Relaxed surfaces of Zr2AlN (P63/mmc)

Miller indices refer to the conventional cell with roughly a = 3.2 Å, c = 14.3 Å. A slab's termination, or an adsorbate's site, needn't be the most stable one. Unless it was free, the lattice is the bulk crystal's, which may come from another functional.

A (11-28) slab (18 Al, 18 N and 36 Zr atoms), relaxed in r2SCAN:
72
Lattice="5.6192 0 0 0 19.3832 0 0 0 25.3382" pbc="T T F"
Zr 0.752 4.966 7.548
Zr 4.867 14.658 7.548
N 5.363 3.212 7.911
N 0.256 12.903 7.911
Zr 4.571 1.265 8.27
Zr 1.048 10.956 8.27
Al 2.349 7.376 8.383
Al 3.27 17.068 8.383
Zr 3.607 4.206 8.782
Zr 2.012 13.898 8.782
N 2.817 2.064 9.044
N 2.802 11.756 9.044
Al 4.913 6.818 9.176
Al 0.706 16.509 9.176
Zr 1.877 0.05 9.474
Zr 3.742 9.742 9.474
Zr 0.943 2.973 9.831
Zr 4.676 12.664 9.831
N 5.57 0.981 10.189
N 0.049 10.673 10.189
Al 1.666 5.717 10.414
Al 3.954 15.409 10.414
Zr 0.936 8.649 10.638
Zr 4.683 18.34 10.638
Zr 3.743 1.963 11.16
Zr 1.876 11.654 11.16
Al 4.694 4.74 11.464
N 2.828 9.611 11.468
Al 0.925 14.432 11.464
N 2.791 19.303 11.468
Zr 3.706 7.519 11.762
Zr 1.913 17.211 11.762
Zr 0.894 0.851 12.265
Zr 4.725 10.543 12.265
Al 1.799 3.678 12.669
N 0 8.523 12.669
Al 3.82 13.369 12.669
N 0 18.215 12.669
Zr 0.894 6.504 13.073
Zr 4.725 16.196 13.073
Zr 1.913 9.528 13.576
Zr 3.706 19.219 13.576
Al 4.694 2.615 13.874
N 2.791 7.436 13.87
Al 0.925 12.307 13.874
N 2.828 17.127 13.87
Zr 3.743 5.392 14.178
Zr 1.876 15.084 14.178
Zr 4.683 8.398 14.7
Zr 0.936 18.09 14.7
Al 1.666 1.638 14.925
Al 3.954 11.329 14.925
N 5.57 6.374 15.149
N 0.049 16.065 15.149
Zr 0.943 4.383 15.507
Zr 4.676 14.074 15.507
Zr 1.877 7.305 15.864
Zr 3.742 16.997 15.864
Al 4.913 0.538 16.162
Al 0.706 10.229 16.162
N 2.817 5.291 16.294
N 2.802 14.982 16.294
Zr 3.607 3.149 16.556
Zr 2.012 12.84 16.556
Al 3.27 9.671 16.956
Al 2.349 19.362 16.956
Zr 4.571 6.09 17.068
Zr 1.048 15.782 17.068
N 5.363 4.143 17.428
N 0.256 13.835 17.428
Zr 0.752 2.389 17.79
Zr 4.867 12.08 17.79

A (10-14) slab (10 Al, 10 N and 20 Zr atoms), relaxed in r2SCAN:
40
Lattice="3.2442 0 0 0 18.265 0 0 0 25.3357" pbc="T T F"
Zr 0 16.706 7.582
Al 0 1.461 7.707
N 0 5.608 8.099
Zr 1.622 4.071 8.211
Zr 1.622 7.123 8.319
N 0 14.819 8.389
Zr 0 12.792 8.986
Al 0 9.471 9.092
Al 1.622 18.208 9.668
Zr 1.622 15.302 9.825
N 1.622 3.926 10.423
N 1.622 13.101 10.442
Zr 0 2.355 10.457
Zr 0 5.524 10.473
Zr 1.622 10.932 11.12
Al 1.622 7.932 11.184
Zr 0 13.509 11.989
Al 0 16.475 12.011
Zr 1.622 0.61 12.641
N 0 2.218 12.668
Zr 1.622 3.826 12.694
N 0 11.35 12.668
Al 0 6.225 13.325
Zr 0 9.191 13.346
Zr 1.622 11.768 14.215
Al 1.622 14.769 14.151
N 1.622 0.51 14.913
Zr 0 2.08 14.879
N 1.622 9.6 14.894
Zr 0 17.176 14.863
Zr 1.622 7.398 15.511
Al 1.622 4.493 15.668
Al 0 13.229 16.244
Zr 0 9.908 16.35
N 0 7.881 16.947
Zr 1.622 15.577 17.017
Zr 1.622 0.364 17.125
N 0 17.092 17.236
Al 0 2.974 17.629
Zr 0 5.994 17.753

A (0001) slab (2 Al, 2 N and 4 Zr atoms), relaxed in r2SCAN with the first 3 atoms held:
8
Lattice="3.2442 0 0 -1.6221 2.8096 0 0 0 27.0767" pbc="T T F"
Al 1.622 0.937 12.378
Zr 0 1.873 14.699
N 0 0 15.977
Zr 1.622 0.937 7.527
N 0 0 8.777
Zr 0 1.873 10.042
Zr 1.622 0.937 17.277
Al 0 1.873 19.549

A (10-13) slab (20 Al, 20 N and 40 Zr atoms), relaxed in r2SCAN:
80
Lattice="3.2442 0 0 0 33.3679 0 0 0 27.1233" pbc="T T F"
N 0 33.132 7.628
Zr 0 31.298 8.477
Zr 1.622 0.581 8.618
N 1.622 7.624 8.644
Zr 1.622 14.574 8.561
N 0 24.238 8.602
Zr 1.622 25.762 8.607
Al 1.622 3.548 8.698
Zr 0 9.14 8.669
Al 0 20.139 8.712
Zr 0 6.12 8.935
Zr 0 17.182 8.897
Zr 1.622 22.739 8.916
Al 0 28.146 9.102
Al 1.622 11.529 9.167
N 1.622 31.971 9.822
N 0 15.223 9.935
Al 0 2.177 10.811
Al 1.622 18.815 10.889
Zr 1.622 29.88 10.861
Zr 1.622 7.819 11.019
Zr 0 13.216 10.955
Zr 0 24.47 10.971
N 1.622 22.877 11.126
N 0 6.227 11.151
Zr 0 21.315 11.348
Al 1.622 26.941 11.321
Zr 0 32.589 11.295
Zr 1.622 4.671 11.357
Al 0 10.28 11.408
Zr 1.622 15.893 11.364
N 0 30.536 12.299
N 1.622 13.854 12.413
Al 1.622 0.716 13.327
Zr 0 28.478 13.28
Zr 0 6.402 13.421
Zr 1.622 11.8 13.372
Al 0 17.413 13.376
Zr 1.622 23.076 13.383
N 1.622 4.793 13.562
N 0 21.477 13.562
Zr 0 3.185 13.702
Zr 1.622 19.879 13.74
Al 0 25.542 13.748
Al 1.622 8.871 13.796
Zr 0 14.477 13.843
Zr 1.622 31.155 13.751
N 1.622 29.101 14.71
N 0 12.419 14.824
Al 0 32.675 15.715
Zr 1.622 4.916 15.766
Zr 0 10.366 15.828
Al 1.622 16.013 15.802
Zr 0 21.64 15.775
Zr 1.622 27.061 15.759
N 0 3.36 15.972
N 1.622 20.078 15.998
Zr 1.622 1.768 16.105
Zr 0 18.485 16.152
Al 1.622 24.14 16.234
Zr 0 29.739 16.168
Al 0 7.41 16.312
Zr 1.622 13.075 16.262
N 0 27.732 17.188
N 1.622 10.984 17.301
Al 0 14.809 18.021
Al 1.622 31.426 17.956
Zr 0 3.467 18.189
Zr 1.622 20.215 18.207
Zr 0 25.773 18.226
Al 1.622 6.039 18.425
Al 0 22.816 18.411
Zr 0 0.447 18.454
N 1.622 1.963 18.48
Zr 1.622 9.006 18.506
Zr 1.622 17.193 18.516
N 0 18.717 18.521
Zr 0 11.657 18.646
Zr 1.622 28.381 18.563
N 0 9.822 19.495

A (10-13) slab (10 Al, 10 N and 20 Zr atoms), relaxed in r2SCAN with the first 16 atoms held:
40
Lattice="3.2442 0 0 1.6221 16.6839 0 0 0 26.1525" pbc="T T F"
N 3.244 9.587 11.379
Zr 3.244 7.538 12.349
Zr 1.622 2.111 12.428
Al 1.622 13.167 12.389
N 3.244 0.535 12.591
Al 3.244 4.588 12.793
Zr 1.622 10.217 12.832
Zr 3.244 15.643 12.753
N 1.622 8.168 13.803
Zr 1.622 6.118 14.774
Al 3.244 11.747 14.813
Zr 3.244 0.692 14.853
N 3.244 15.8 15.016
Al 1.622 3.169 15.218
Zr 1.622 14.224 15.178
Zr 3.244 8.797 15.257
N 3.244 3.336 7.643
Zr 3.244 10.335 7.552
Zr 1.622 4.854 7.662
Al 1.622 15.908 7.728
Zr 1.622 1.832 7.947
Zr 1.622 12.946 7.902
Al 3.244 7.257 8.145
N 1.622 10.976 8.93
Zr 1.622 8.956 9.929
Al 3.244 14.568 9.906
Zr 3.244 3.537 10.016
N 1.622 1.95 10.16
Zr 3.244 0.384 10.367
Al 1.622 6.012 10.389
Zr 3.244 11.641 10.361
N 3.244 6.718 16.267
Al 1.622 10.527 17.018
Zr 3.244 15.922 17.246
Al 3.244 1.804 17.474
Zr 3.244 4.737 17.457
Zr 3.244 12.904 17.531
N 1.622 14.425 17.55
Zr 1.622 7.381 17.619
N 1.622 5.545 18.452

A (11-26) slab (16 Al, 16 N and 32 Zr atoms), relaxed in r2SCAN:
64
Lattice="5.6192 0 0 0 17.3791 0 0 0 25.7511" pbc="T T F"
Zr 0.818 5.886 7.644
Zr 2.118 14.606 7.68
N 5.411 4.215 8.219
N 3.02 12.887 8.214
Al 2.534 8.222 8.297
Zr 4.597 2.325 8.85
Zr 3.781 10.957 8.841
Zr 3.645 5.306 8.955
Zr 4.801 13.879 8.997
Al 5.044 7.861 9.109
Al 3.65 16.579 9.074
N 2.852 3.227 9.501
N 5.61 11.881 9.515
Zr 0.941 9.994 10.146
Zr 1.929 1.277 10.188
Zr 0.973 4.217 10.167
Zr 1.863 12.945 10.196
Al 1.078 15.825 10.199
Al 1.749 6.956 10.467
N 5.605 2.298 10.793
N 2.856 11.014 10.811
Zr 4.722 0.344 11.493
Zr 3.73 9.006 11.45
Al 3.733 14.901 11.538
Zr 3.763 3.406 11.608
Al 4.741 6.172 11.577
Zr 4.69 12.089 11.625
N 2.814 1.425 12.182
N 5.612 10.115 12.201
Al 0.982 14.033 12.828
Zr 0.908 2.474 12.876
Al 1.827 5.282 12.923
Zr 0.891 8.172 12.889
Zr 1.918 11.144 12.863
Zr 1.902 16.842 12.875
N 5.615 0.511 13.569
N 2.817 9.201 13.55
Zr 3.739 7.226 14.126
Zr 4.665 15.909 14.143
Al 4.696 4.415 14.213
Al 3.688 13.143 14.174
Zr 3.707 1.592 14.258
Zr 4.699 10.309 14.301
N 5.573 8.301 14.94
N 2.824 17.017 14.958
Al 1.061 12.359 15.284
Zr 0.881 0.659 15.563
Al 1.732 3.49 15.552
Zr 0.947 6.37 15.555
Zr 1.868 9.321 15.605
Zr 1.836 15.099 15.584
N 2.819 7.434 16.236
N 5.577 16.088 16.25
Al 3.384 11.454 16.642
Al 4.779 2.736 16.677
Zr 3.628 5.436 16.754
Zr 4.784 14.009 16.796
Zr 4.648 8.358 16.91
Zr 3.832 16.99 16.901
N 5.409 6.428 17.537
Al 0.275 11.093 17.454
N 3.017 15.1 17.532
Zr 0.691 4.71 18.071
Zr 1.991 13.43 18.107

A (10-18) slab (14 Al, 14 N and 28 Zr atoms), relaxed in r2SCAN with the first 20 atoms held:
56
Lattice="3.2442 0 0 0 26.6928 0 0 0 25.2349" pbc="T T F"
Zr 0 10.232 11.036
N 0 12.498 11.102
N 0 25.845 11.102
Zr 0 14.765 11.168
Al 1.622 5.036 11.607
Zr 1.622 0.63 11.673
Zr 0 22.001 12.047
Al 0 17.594 12.112
Zr 1.622 7.866 12.552
N 1.622 10.132 12.617
N 1.622 23.479 12.617
Zr 1.622 12.399 12.683
Al 0 2.67 13.123
Zr 0 24.957 13.188
Al 1.622 15.228 13.628
Zr 1.622 19.635 13.562
Zr 0 5.5 14.067
N 0 7.767 14.133
N 0 21.113 14.133
Zr 0 10.033 14.199
Zr 1.622 2.435 7.629
Al 1.622 24.449 7.751
N 0 3.943 7.986
Zr 0 15.105 8.084
Zr 0 19.277 8.09
N 0 17.215 8.224
Zr 1.622 5.281 8.656
Zr 0 26.657 8.979
Al 1.622 8.915 9.092
Al 0 22.292 9.073
Zr 1.622 12.625 9.505
N 1.622 1.484 9.584
N 1.622 14.885 9.596
Zr 1.622 17.153 9.706
Zr 0 2.981 10.172
Al 0 7.079 10.246
Al 1.622 19.984 10.518
Zr 1.622 24.346 10.594
Zr 1.622 22.612 14.641
Al 1.622 0.281 14.717
Al 0 13.186 14.989
Zr 0 17.284 15.063
Zr 1.622 3.112 15.529
N 1.622 5.38 15.639
Zr 1.622 7.639 15.73
N 1.622 18.781 15.651
Al 1.622 11.349 16.143
Al 0 24.666 16.162
Zr 0 20.3 16.256
Zr 1.622 14.983 16.579
N 0 3.049 17.011
Zr 0 0.987 17.145
Zr 0 5.16 17.151
N 0 16.322 17.249
Al 1.622 22.509 17.483
Zr 1.622 17.829 17.605

A (10-11) slab (8 Al, 8 N and 16 Zr atoms), relaxed in r2SCAN with the first 12 atoms held:
32
Lattice="3.2442 0 0 1.6221 14.6698 0 0 0 25.8005" pbc="T T F"
Zr 3.244 7.961 10.962
Zr 3.244 0.537 11.422
N 1.622 6.528 11.636
Zr 3.244 12.519 11.851
Zr 3.244 5.094 12.311
Al 1.622 2.636 12.785
N 1.622 13.594 13.015
Al 3.244 9.881 13.245
Zr 1.622 7.423 13.719
Zr 1.622 -0.001 14.179
N 3.244 5.99 14.394
Zr 1.622 11.981 14.609
N 3.244 0.185 7.81
Zr 1.622 8.364 8.34
Al 3.244 10.756 8.285
Zr 1.622 1.121 8.623
N 3.244 6.932 8.814
Zr 1.622 13.159 9.008
Zr 1.622 5.609 9.575
Al 3.244 3.18 10.168
N 3.244 14.168 10.193
Al 1.622 10.399 10.612
Zr 1.622 4.54 15.067
Al 3.244 2.094 15.48
N 3.244 13.019 15.77
Al 1.622 9.367 15.871
Zr 3.244 6.892 16.454
Zr 1.622 14.051 16.914
N 1.622 5.559 17.222
Zr 3.244 11.4 17.298
Zr 3.244 4.137 17.703
Al 1.622 1.715 17.82

A (10-17) slab (14 Al, 14 N and 28 Zr atoms), relaxed in r2SCAN with the first 20 atoms held:
56
Lattice="3.2442 0 0 1.6221 24.3742 0 0 0 26.341" pbc="T T F"
Zr 1.622 2.742 11.247
Al 3.244 22.722 11.586
N 3.244 4.253 11.724
Al 1.622 10.157 11.863
Zr 1.622 5.763 12.202
Zr 1.622 17.573 12.479
Zr 1.622 13.04 12.63
N 1.622 15.306 12.554
Zr 3.244 0.475 12.906
Al 1.622 20.455 13.246
N 1.622 1.986 13.384
Al 3.244 7.89 13.522
Zr 3.244 3.496 13.862
Zr 3.244 15.306 14.139
N 3.244 13.039 14.214
Zr 3.244 10.773 14.289
Zr 3.244 22.582 14.566
Al 3.244 18.188 14.905
N 1.622 24.093 15.044
Al 1.622 5.623 15.182
Zr 3.244 24.119 7.449
Zr 3.244 19.965 7.721
N 3.244 22.074 7.725
Zr 1.622 7.327 8.036
N 3.244 8.855 8.308
Al 1.622 2.603 8.373
Zr 1.622 10.23 8.896
Al 1.622 13.86 9.106
N 1.622 19.846 9.234
Zr 1.622 22.123 9.21
Zr 1.622 17.57 9.277
Zr 3.244 4.974 9.57
Al 3.244 0.612 9.86
N 1.622 6.501 10.052
Al 3.244 12.112 10.383
Zr 3.244 8.022 10.551
N 3.244 17.561 10.849
Zr 3.244 19.816 10.807
Zr 3.244 15.292 10.968
Zr 1.622 1.246 15.459
Zr 1.622 13.038 15.822
Zr 1.622 8.478 15.891
N 1.622 10.751 15.889
Zr 1.622 20.324 16.21
Al 1.622 16.264 16.354
N 3.244 21.851 16.703
Al 3.244 3.39 16.838
Zr 1.622 23.406 17.217
N 3.244 8.529 17.391
Zr 3.244 10.64 17.393
Zr 3.244 6.475 17.615
Al 3.244 14.558 17.651
Zr 3.244 18.122 17.867
Al 1.622 1.309 18.304
N 1.622 19.498 18.453
Zr 3.244 21.027 18.714
